Relaxed point defects in PbZr2O2 (I4/mmm)

Each is one defect in a periodic cell, named by the atoms that it adds and removes. Nearby atoms may have rearranged, and its site needn't be the most stable one. Unless it was free, the lattice is the bulk crystal's, which may come from another functional.

One interstitial He atom (HeO8Pb4Zr8), relaxed in r2SCAN with the lattice free:
21
Lattice="-1.8531 1.8559 6.0366 3.7156 -11.1358 -12.0681 14.8446 -14.8572 -24.1377" pbc="T T T"
Pb 16.68 -20.524 -30.176
O 14.843 -20.481 -27.155
Zr 12.991 -16.804 -22.225
O 11.116 -16.803 -21.139
O 12.982 -14.987 -21.107
He 12.979 -13.091 -20.401
Zr 11.109 -14.97 -20
Pb 9.278 -13.08 -18.105
Zr 11.128 -11.237 -16.35
O 7.42 -13.104 -15.079
O 9.235 -11.238 -15.087
Zr 9.248 -9.359 -13.95
Pb 7.425 -7.529 -12.068
Zr 5.561 -9.384 -10.159
O 5.56 -7.508 -9.072
O 3.745 -9.374 -9.039
Zr 3.729 -7.501 -7.932
Zr 3.702 -3.806 -4.2
O 1.864 -3.809 -3.01
Zr 1.866 -1.969 -1.827
Pb -0.002 -0.1 0.105

One interstitial F atom (FO26Pb13Zr26), relaxed in r2SCAN with the lattice free:
66
Lattice="9.2564 1.8513 -6.0187 9.2564 1.8513 6.0187 1.8513 -9.2564 6.0187" pbc="T T T"
O 9.258 -0.007 -2.958
O 11.108 1.835 -2.965
Zr 12.976 1.824 -1.867
Zr 9.282 -1.88 -1.772
Pb 7.427 -3.779 0.001
Pb 11.123 -3.732 0.001
Pb 14.693 -0.153 0.001
Pb 3.642 -0.037 0.001
Pb 7.406 -0.016 0.001
Pb 11.169 0.005 0.001
F 16.662 1.835 0.001
Zr 5.541 -1.892 1.773
Zr 9.282 -1.881 1.773
Zr 5.566 -5.57 1.901
Zr 9.245 -5.586 1.869
Zr 12.959 -5.581 1.901
Zr 1.836 -1.856 1.869
Zr 12.96 -1.856 1.901
Zr 16.674 -1.851 1.869
Zr 12.976 1.824 1.869
Zr 16.662 1.835 2.082
O 5.562 -7.427 3.029
O 3.703 -5.57 3.01
O 11.102 -5.577 3.029
O 14.818 -5.576 2.991
O 1.844 -3.712 3.029
O 5.561 -3.711 2.991
O 9.257 -3.718 2.966
O 12.96 -3.718 3.01
O 16.662 -3.719 2.966
O 3.703 -1.867 2.966
O 7.415 -1.868 2.959
O 11.101 -1.861 2.991
O 14.817 -1.86 3.029
O 5.553 -0.025 2.959
O 9.258 -0.007 2.959
O 11.108 1.835 2.966
O 9.248 -7.42 3.061
O 7.406 -5.57 3.053
O 18.513 -1.867 3.053
O 12.96 -0.016 3.053
O 16.671 -0.017 3.061
O 14.81 1.826 3.061
Zr 7.406 -0.016 3.938
Zr 3.702 -7.432 4.118
Zr 3.704 -3.707 4.118
Zr 11.097 -3.718 4.118
Zr 14.822 -3.719 4.118
Zr 7.381 -7.408 4.247
Zr 11.122 -7.396 4.247
Zr 7.417 -3.702 4.151
Zr 18.502 -3.734 4.151
Zr 11.092 -0.004 4.151
Zr 14.797 -0.041 4.247
Pb 1.97 -9.135 6.019
Pb 5.539 -5.556 6.019
Pb 12.974 -5.555 6.019
Pb 9.236 -5.509 6.019
Pb 16.525 -5.452 6.019
Pb 9.394 -1.985 6.019
Pb 12.946 -1.882 6.019
Zr 7.381 -7.408 7.792
Zr 11.122 -7.396 7.792
Zr 11.097 -3.718 7.92
O 9.248 -7.42 8.978
O 11.102 -5.577 9.01

One interstitial H atom (HO26Pb13Zr26), relaxed in r2SCAN with the lattice free:
66
Lattice="9.2287 1.8457 -6.0047 9.2287 1.8457 6.0047 1.8457 -9.2287 6.0047" pbc="T T T"
O 9.216 0.014 -3.015
O 11.057 1.86 -3.015
Zr 9.217 -1.823 -1.861
Zr 12.895 1.86 -1.861
Pb 7.366 -3.684 -0.007
Pb 11.049 -3.684 -0.007
Pb 7.298 -0.052 -0.007
Pb 11.123 -0.059 -0.007
Pb 3.672 0.023 -0.007
Pb 14.756 0.01 -0.007
Zr 9.215 -5.527 1.842
Zr 12.904 -5.527 1.842
Zr 1.83 -1.832 1.842
Zr 9.217 -1.823 1.846
Zr 12.895 1.86 1.846
Zr 16.599 1.859 1.842
Zr 5.525 -5.528 1.855
Zr 5.52 -1.831 1.855
Zr 12.902 -1.836 1.855
Zr 16.6 -1.832 1.855
O 5.526 -7.372 3.011
O 9.216 -7.373 2.989
O 3.675 -5.528 3.001
O 7.371 -5.527 2.989
O 11.058 -5.528 2.989
O 14.755 -5.527 2.979
O 1.83 -3.684 2.979
O 5.522 -3.68 2.995
O 9.215 -3.676 2.979
O 12.904 -3.683 2.989
O 16.6 -3.681 3.001
O 3.674 -1.832 2.989
O 7.37 -1.831 3.001
O 11.059 -1.838 3.011
O 14.751 -1.834 2.995
O 18.444 -1.83 3.011
O 5.519 0.013 3.011
O 9.216 0.014 3.001
O 12.902 0.014 3.001
O 16.599 0.015 2.989
O 11.057 1.86 3.001
O 14.747 1.859 2.979
Zr 3.675 -7.373 4.148
Zr 7.379 -7.374 4.144
Zr 3.674 -3.682 4.135
Zr 7.371 -3.677 4.135
Zr 11.057 -3.69 4.144
Zr 14.753 -3.683 4.135
Zr 18.444 -3.681 4.148
Zr 7.37 0.013 4.148
Zr 11.058 0.014 4.148
Zr 14.749 0.015 4.135
Zr 11.06 -7.371 4.158
H 11.06 -7.371 5.997
Pb 5.518 -5.523 5.997
Pb 9.15 -5.455 5.997
Pb 12.976 -5.462 5.997
Pb 16.602 -5.536 5.997
Pb 20.288 -5.525 5.997
Pb 9.225 -1.829 5.997
Pb 12.907 -1.829 5.997
Zr 11.06 -7.371 7.836
Zr 7.379 -7.374 7.851
Zr 11.057 -3.69 7.851
O 9.216 -7.373 9.005
O 11.058 -5.528 9.005

One interstitial N atom (NO26Pb13Zr26), relaxed in r2SCAN with the lattice free:
66
Lattice="9.2556 1.8511 -6.0122 9.2555 1.8511 6.0122 1.8511 -9.2556 6.0122" pbc="T T T"
O 9.272 0.005 -2.963
O 11.102 1.853 -2.975
Zr 12.963 1.84 -1.863
Zr 9.268 -1.854 -1.808
Pb 7.394 -3.753 -0.003
Pb 11.121 -3.706 -0.003
Pb 14.745 -0.077 -0.003
Pb 3.646 0.006 -0.003
Pb 7.4 0 -0.003
Pb 11.153 -0.005 -0.003
N 16.655 1.851 -0.003
Zr 5.545 -1.868 1.802
Zr 9.268 -1.854 1.802
Zr 5.558 -5.552 1.891
Zr 9.24 -5.563 1.856
Zr 12.954 -5.562 1.891
Zr 1.836 -1.84 1.856
Zr 12.952 -1.842 1.891
Zr 16.666 -1.841 1.856
Zr 12.963 1.84 1.856
Zr 16.655 1.851 1.988
O 5.55 -7.406 3.008
O 9.246 -7.383 3.05
O 3.697 -5.553 3.003
O 7.398 -5.553 3.037
O 11.1 -5.554 3.008
O 14.805 -5.555 2.997
O 1.845 -3.7 3.008
O 5.55 -3.701 2.997
O 9.252 -3.702 2.968
O 12.953 -3.702 3.003
O 16.653 -3.702 2.968
O 3.697 -1.853 2.968
O 7.404 -1.872 2.956
O 18.508 -1.851 3.037
O 11.101 -1.849 2.997
O 14.806 -1.85 3.008
O 5.527 -0.005 2.956
O 9.272 0.005 2.956
O 12.952 -0.001 3.037
O 16.66 -0.021 3.05
O 14.783 1.846 3.05
O 11.102 1.853 2.968
Zr 7.4 0 4.017
Zr 3.698 -7.414 4.114
Zr 3.696 -3.693 4.114
Zr 7.411 -3.692 4.15
Zr 11.092 -3.703 4.114
Zr 14.813 -3.701 4.114
Zr 18.495 -3.712 4.15
Zr 11.092 0.011 4.15
Zr 7.382 -7.401 4.204
Zr 11.105 -7.387 4.204
Zr 14.801 -0.017 4.204
Pb 1.906 -9.179 6.009
Pb 5.529 -5.549 6.009
Pb 9.256 -5.502 6.009
Pb 12.957 -5.534 6.009
Pb 16.578 -5.494 6.009
Pb 9.327 -1.91 6.009
Pb 12.949 -1.871 6.009
Zr 7.382 -7.401 7.814
Zr 11.105 -7.387 7.814
Zr 11.092 -3.703 7.903
O 9.246 -7.383 8.968
O 11.1 -5.554 9.009

One interstitial C atom (CO26Pb13Zr26, net moment 0.5 μB), relaxed in r2SCAN with the lattice free:
66
Lattice="-9.3686 -1.8274 6.0368 1.8707 -9.1221 -6.0368 1.8708 -9.1221 6.0368" pbc="T T T"
O 1.871 -10.947 -3.102
O 0.001 -9.136 -3.022
Zr -1.921 -9.092 -2.073
Zr 1.935 -12.585 -1.692
Zr 1.806 -9.309 -1.692
Pb 0.1 -14.554 -0.027
Pb -7.446 -10.939 -0.027
C 1.871 -10.947 -0.027
Pb -3.855 -10.76 -0.027
Pb -0.547 -10.806 -0.027
Pb -3.749 -7.3 -0.027
Pb -0.189 -7.192 -0.027
Pb -0.051 -3.661 -0.027
Zr -1.878 -16.422 1.612
Zr 1.935 -12.585 1.637
Zr 1.806 -9.309 1.637
Zr 1.933 -16.439 1.834
Zr -5.631 -12.758 1.828
Zr -1.884 -12.746 1.79
Zr -1.867 -1.842 1.828
Zr -1.921 -9.092 2.018
Zr -5.576 -5.508 2.018
Zr -5.661 -9.163 2.063
Zr -1.836 -5.436 2.063
O -1.901 -18.237 2.908
O -3.764 -16.434 2.874
O 0.008 -16.411 2.874
O -1.855 -14.608 2.908
O 1.9 -14.575 2.928
O -3.723 -12.766 2.902
O 0.011 -12.718 2.873
O -3.775 -1.834 2.902
O -5.628 -14.586 3.015
O 1.871 -10.947 3.048
O 0.001 -9.136 2.967
O -7.498 -5.464 2.967
O -5.637 -11.004 3.109
O -1.904 -10.956 3.08
O -7.526 -9.147 3.054
O -3.772 -9.114 3.075
O -5.635 -7.311 3.108
O -1.862 -7.288 3.108
O -3.726 -5.486 3.075
O 0.029 -5.453 3.054
O -5.593 -3.644 3.08
O -1.86 -3.596 3.109
Zr -3.79 -18.286 3.919
Zr 0.034 -14.559 3.919
Zr -3.705 -14.63 3.964
Zr -7.56 -7.283 4.149
Zr 0.063 -7.317 4.149
Zr -3.742 -10.977 4.192
Zr 0.004 -10.964 4.155
Zr -7.501 -3.636 4.155
Zr -3.755 -3.623 4.192
Zr -3.749 -7.3 4.37
Pb -5.438 -16.53 6.01
Pb -1.772 -12.962 6.01
Pb -5.08 -12.916 6.01
Pb -5.727 -9.168 6.01
Pb -1.828 -9.191 6.01
Pb -5.67 -5.409 6.01
Zr -3.742 -10.977 7.827
Zr -7.56 -7.283 7.87
O -5.637 -11.004 8.91
O -7.526 -9.147 8.965

One interstitial B atom (BO26Pb13Zr26, net moment 0.4 μB), relaxed in r2SCAN with the lattice free:
66
Lattice="-9.3765 -1.8203 6.0484 1.8782 -9.1163 -6.0484 1.8782 -9.1163 6.0484" pbc="T T T"
O 1.888 -10.927 -3.021
O 0.011 -9.117 -2.906
Zr 1.841 -12.753 -1.855
Zr -1.866 -9.133 -1.806
Pb -0.148 -14.522 0.013
Pb -7.002 -11.059 0.013
Pb -3.653 -11.112 0.013
Pb -0.014 -10.98 0.013
Pb -3.725 -7.355 0.013
Pb 0.037 -7.255 0.013
Pb 0.171 -3.713 0.013
Zr -5.616 -5.469 1.687
Zr 1.838 -16.567 1.777
Zr -1.866 -9.133 1.831
Zr -1.815 -1.667 1.778
Zr 1.841 -12.753 1.88
Zr -5.62 -9.143 1.86
Zr -1.818 -5.481 1.88
Zr -1.902 -16.39 2.04
Zr -5.574 -12.781 2.04
Zr -1.832 -12.744 2.055
O -3.763 -9.126 2.941
O 0.011 -9.117 2.931
O -7.498 -5.474 2.929
O -3.734 -5.464 2.929
O 0.013 -16.424 3.028
O 1.866 -14.592 3.001
O 1.888 -10.927 3.046
O -7.506 -9.157 2.951
O -5.641 -7.284 2.974
O -1.865 -7.308 3.046
O -5.59 -3.654 2.974
O -1.843 -3.643 3.001
O -3.726 -1.781 2.951
O -1.885 -18.242 3.133
O -3.763 -16.401 3.099
O -5.62 -14.591 3.144
O -1.855 -14.58 3.144
O -3.712 -12.771 3.099
O 0.035 -12.759 3.072
O -5.59 -10.929 3.133
O -1.848 -10.898 3.122
O -0.012 -5.475 3.072
Zr -7.522 -7.31 4.018
Zr -3.78 -7.273 4.034
Zr -7.452 -3.665 4.034
Zr -3.71 -3.628 4.018
Zr -3.741 -18.26 4.213
Zr 0.06 -14.598 4.194
Zr -7.488 -10.922 4.242
Zr -3.734 -10.911 4.213
Zr 0.063 -10.783 4.296
Zr -0.04 -7.451 4.296
Zr -3.738 -14.586 4.387
Pb -5.715 -16.458 6.061
Pb -5.629 -12.699 6.061
Pb -1.761 -12.713 6.061
B 0.011 -9.117 6.061
Pb -2.352 -8.995 6.061
Pb -5.701 -8.943 6.061
Pb -5.616 -5.469 6.061
Zr -7.488 -10.922 7.879
Zr -3.734 -10.911 7.909
Zr -7.522 -7.31 8.104
O -5.59 -10.929 8.989
O -7.506 -9.157 9.171
